Relaxed surfaces of GaAlO3 (C2/m)

Miller indices refer to the conventional cell with roughly a = 12.2 Å, b = 3.0 Å, c = 5.8 Å, beta = 104.2°. A slab's termination, or an adsorbate's site, needn't be the most stable one. Unless it was free, the lattice is the bulk crystal's, which may come from another functional.

A (100) slab with H added as an adsorbate (Al8Ga8HO24, net moment 0.7 μB), relaxed in r2SCAN with the first 26 atoms held:
41
Lattice="-5.9087 0 0 -2.9544 -5.7236 0 0 0 23.8304" pbc="T T F"
O -5.909 -2.73 5.764
O -2.954 -2.73 5.764
O -5.909 -0.321 5.781
O -2.954 -0.321 5.781
Al -4.432 -1.53 6.035
Al -1.477 -1.53 6.035
Ga -5.909 -4.384 6.619
Ga -2.954 -4.384 6.619
O -7.386 -4.37 7.731
O -4.432 -4.37 7.731
O -4.432 -1.548 7.838
O -1.477 -1.548 7.838
Ga -5.909 -1.514 8.905
Ga -2.954 -1.514 8.905
Al -7.386 -4.445 9.593
Al -4.432 -4.445 9.593
O -5.909 -5.612 9.721
O -2.954 -5.612 9.721
O -5.909 -3.14 9.791
O -2.954 -3.14 9.791
O -7.386 -4.25 11.54
O -4.432 -4.25 11.54
O -4.432 -1.777 11.609
O -1.477 -1.777 11.609
Al -5.909 -2.944 11.738
Al -2.954 -2.944 11.738
Ga -4.432 -0.158 12.431
Ga -1.477 -0.143 12.434
O -5.903 -0.111 13.541
O -2.96 -0.111 13.541
O -5.884 -3.038 13.59
O -2.98 -3.038 13.591
Ga -7.386 -2.969 14.626
Ga -4.432 -3.045 14.779
Al -5.969 -0.24 15.34
Al -2.894 -0.24 15.34
O -4.432 -4.729 15.632
O -1.477 -1.407 15.605
O -4.431 -1.313 15.574
O -7.388 -4.614 15.741
H -7.386 -4.326 16.679
